Relaxed structures: Fm-3m TiN(100) on F-43m CuI(100)

4 cells of TiN(100) on 2 of CuI(100), with [01-1] along [001]; the film is strained by +0.0% and +0.0% in the plane and +0.2% along its normal. The learned potential PET-MAD placed the film on the substrate, for up to three pairs of terminations. DFT then relaxed up to 6 Å on each side of the interface, with the rest of the substrate held and the rest of the film rigid, and the same atoms of each slab alone.

The interface (14 Cu, 14 I, 24 N and 24 Ti atoms), relaxed in r2SCAN+rVV10:
76
Lattice="4.2321 4.2321 0 -4.2321 4.2321 0 0 0 46.08" pbc="T T F"
I -0.122 2.044 7.114
I 0.113 6.284 7.126
Cu 2.108 2.865 7.923
Cu 0.019 4.155 8.609
Cu -0.026 8.394 8.615
I -2.119 4.219 10.214
I 2.112 4.225 10.27
Cu -2.116 2.116 11.738
Cu 2.116 2.116 11.738
I 0 2.116 13.235
I 0 6.348 13.235
Cu 0 0 14.731
Cu 0 4.232 14.731
I -2.116 4.232 16.227
I 2.116 4.232 16.227
Cu -2.116 2.116 17.723
Cu 2.116 2.116 17.723
I 0 2.116 19.22
I 0 6.348 19.22
Cu 0 0 20.716
Cu 0 4.232 20.716
I -2.112 4.233 22.209
I 2.111 4.233 22.209
Cu 2.114 2.117 23.707
Cu 2.114 6.349 23.708
I -0.002 2.018 25.195
I -0.002 6.45 25.195
Cu -0.004 4.234 26.417
N 2.11 2.119 28.334
N -0.006 4.236 28.322
N 4.226 4.236 28.331
N 2.11 6.351 28.334
Ti -0.006 2.086 28.431
Ti -0.006 6.385 28.431
Ti -2.167 4.236 28.474
Ti 2.154 4.235 28.474
N -0.006 2.121 30.44
N -2.121 4.235 30.445
N 2.109 4.235 30.445
N -0.006 6.351 30.44
Ti 2.11 2.119 30.477
Ti -0.006 4.236 30.467
Ti 4.226 4.236 30.491
Ti 2.11 6.351 30.477
Ti -0.006 2.119 32.538
Ti -2.121 4.236 32.54
Ti 2.109 4.236 32.54
Ti -0.006 6.352 32.538
N 2.11 2.12 32.588
N -0.006 4.236 32.579
N 4.226 4.236 32.593
N 2.11 6.352 32.588
N -0.005 2.12 34.662
Ti 2.11 2.121 34.692
N -2.12 4.236 34.662
Ti -0.006 4.237 34.692
N 2.112 4.236 34.662
Ti 4.226 4.237 34.692
N -0.005 6.352 34.662
Ti 2.11 6.353 34.692
Ti -0.006 2.119 36.772
N 2.111 2.119 36.792
Ti -2.122 4.235 36.772
N -0.005 4.234 36.792
Ti 2.11 4.235 36.772
N 4.227 4.234 36.792
Ti -0.006 6.351 36.772
N 2.111 6.351 36.792
Ti 2.112 2.118 38.773
Ti -0.004 4.234 38.773
Ti 4.228 4.234 38.773
Ti 2.112 6.35 38.773
N -0.003 2.12 38.955
N -2.119 4.237 38.955
N 2.113 4.237 38.955
N -0.003 6.353 38.955

The slab of F-43m CuI(100) alone (14 Cu and 14 I atoms), relaxed in r2SCAN+rVV10:
28
Lattice="4.2321 4.2321 0 -4.2321 4.2321 0 0 0 32" pbc="T T F"
I -0.122 2.044 6.887
I 0.113 6.284 6.899
Cu 2.108 2.865 7.697
Cu 0.019 4.155 8.382
Cu -0.026 8.394 8.388
I -2.119 4.219 9.987
I 2.112 4.225 10.043
Cu -2.116 2.116 11.511
Cu 2.116 2.116 11.511
I 0 2.116 13.008
I 0 6.348 13.008
Cu 0 0 14.504
Cu 0 4.232 14.504
I -2.116 4.232 16
I 2.116 4.232 16
Cu -2.116 2.116 17.496
Cu 2.116 2.116 17.496
I 0 2.116 18.993
I 0 6.348 18.993
Cu 0 0 20.489
Cu 0 4.232 20.489
I -2.111 4.232 21.953
I 2.128 4.234 22.012
Cu -2.052 2.122 23.624
Cu -2.051 6.342 23.618
Cu -0.798 4.233 24.293
I 0.067 2.018 25.111
I 0.063 6.454 25.113

The strained slab of Fm-3m TiN(100) alone (24 N and 24 Ti atoms), relaxed in r2SCAN+rVV10:
48
Lattice="4.2321 4.2321 0 -4.2321 4.2321 0 0 0 24" pbc="T T F"
N 2.109 2.122 6.681
N -0.008 4.238 6.681
N 4.224 4.238 6.681
N 2.108 6.354 6.681
Ti -0.008 2.122 6.851
Ti -2.124 4.238 6.851
Ti 2.108 4.238 6.851
Ti -0.008 6.354 6.851
N -0.007 2.122 8.824
N -2.124 4.238 8.825
N 2.108 4.238 8.824
N -0.008 6.354 8.824
Ti 2.109 2.122 8.861
Ti -0.008 4.238 8.861
Ti 4.224 4.238 8.861
Ti 2.109 6.354 8.861
Ti -0.007 2.122 10.916
Ti -2.123 4.238 10.916
Ti 2.109 4.238 10.916
Ti -0.007 6.354 10.916
N 2.109 2.122 10.971
N -0.007 4.238 10.971
N 4.225 4.238 10.971
N 2.109 6.354 10.971
N -0.006 2.122 13.045
N -2.122 4.238 13.045
N 2.11 4.238 13.045
N -0.006 6.354 13.045
Ti 2.108 2.123 13.075
Ti -0.008 4.239 13.075
Ti 4.224 4.239 13.075
Ti 2.108 6.355 13.075
Ti -0.008 2.121 15.155
N 2.11 2.121 15.175
Ti -2.124 4.237 15.155
N -0.007 4.237 15.175
Ti 2.108 4.237 15.155
N 4.226 4.237 15.175
Ti -0.008 6.353 15.155
N 2.11 6.353 15.175
Ti 2.11 2.12 17.156
Ti -0.006 4.236 17.156
Ti 4.226 4.236 17.156
Ti 2.11 6.352 17.156
N -0.005 2.123 17.338
N -2.121 4.239 17.338
N 2.111 4.239 17.338
N -0.005 6.355 17.338

The interface (14 Cu, 14 I, 24 N and 24 Ti atoms), relaxed in r2SCAN+rVV10:
76
Lattice="4.2321 4.2321 0 -4.2321 4.2321 0 0 0 50.4" pbc="T T F"
I -0.016 2.108 7.583
Cu -0.004 0.801 9.686
Cu -0.004 3.424 9.681
I -2.119 4.234 10.903
I 2.111 4.23 10.903
Cu -2.106 6.347 12.409
Cu 2.11 6.347 12.405
I 0 2.116 13.909
I 0 6.348 13.909
Cu 0 0 15.405
Cu 0 4.232 15.405
I -2.116 4.232 16.901
I 2.116 4.232 16.901
Cu -2.116 2.116 18.397
Cu 2.116 2.116 18.397
I 0 2.116 19.894
I 0 6.348 19.894
Cu 0 0 21.39
Cu 0 4.232 21.39
I -2.116 4.232 22.886
I 2.116 4.232 22.886
Cu 2.109 2.115 24.395
Cu 2.103 6.359 24.392
I -0.016 2.09 25.893
I -0.007 6.312 25.901
Cu -3.386 4.175 27.02
Cu -0.91 4.168 27.017
I -2.15 4.6 29.175
N 1.938 2.051 32.186
N -0.168 4.155 32.175
N 4.047 4.155 32.167
N 1.939 6.265 32.166
Ti -0.176 2.04 32.312
Ti -2.293 4.15 32.278
Ti 1.939 4.157 32.319
Ti -0.179 6.272 32.311
N -0.178 2.04 34.29
Ti 1.938 2.031 34.326
N -2.294 4.155 34.285
Ti -0.187 4.156 34.325
N 1.939 4.156 34.292
Ti 4.064 4.156 34.324
N -0.178 6.272 34.289
Ti 1.938 6.281 34.325
Ti -0.179 2.041 36.387
N 1.938 2.041 36.437
Ti -2.294 4.155 36.386
N -0.177 4.157 36.436
Ti 1.938 4.157 36.389
N 4.053 4.157 36.436
Ti -0.178 6.273 36.387
N 1.938 6.271 36.436
N -0.176 2.04 38.511
Ti 1.938 2.041 38.54
N -2.292 4.156 38.511
Ti -0.178 4.157 38.54
N 1.94 4.156 38.511
Ti 4.054 4.157 38.54
N -0.176 6.272 38.511
Ti 1.938 6.273 38.54
Ti -0.178 2.039 40.621
N 1.939 2.039 40.641
Ti -2.294 4.155 40.621
N -0.177 4.155 40.641
Ti 1.938 4.155 40.621
N 4.056 4.155 40.641
Ti -0.178 6.271 40.621
N 1.939 6.271 40.641
Ti 1.94 2.038 42.622
Ti -0.176 4.154 42.622
Ti 4.056 4.154 42.622
Ti 1.94 6.27 42.622
N -0.175 2.041 42.804
N -2.291 4.157 42.804
N 1.941 4.157 42.804
N -0.175 6.273 42.804

The slab of F-43m CuI(100) alone (14 Cu and 14 I atoms), relaxed in r2SCAN+rVV10:
28
Lattice="4.2321 4.2321 0 -4.2321 4.2321 0 0 0 35.84" pbc="T T F"
I -0.016 2.108 7.104
Cu -0.004 0.801 9.207
Cu -0.004 3.424 9.203
I -2.119 4.234 10.424
I 2.111 4.23 10.425
Cu -2.106 6.347 11.931
Cu 2.11 6.347 11.927
I 0 2.116 13.43
I 0 6.348 13.43
Cu 0 0 14.926
Cu 0 4.232 14.926
I -2.116 4.232 16.423
I 2.116 4.232 16.423
Cu -2.116 2.116 17.919
Cu 2.116 2.116 17.919
I 0 2.116 19.415
I 0 6.348 19.415
Cu 0 0 20.912
Cu 0 4.232 20.912
I -2.116 4.232 22.408
I 2.116 4.232 22.408
Cu 2.119 2.123 23.909
Cu 2.118 6.341 23.91
I 0.001 2.115 25.413
I 0.002 6.348 25.414
Cu -3.425 4.23 26.629
Cu -0.81 4.229 26.624
I -2.114 4.242 28.723
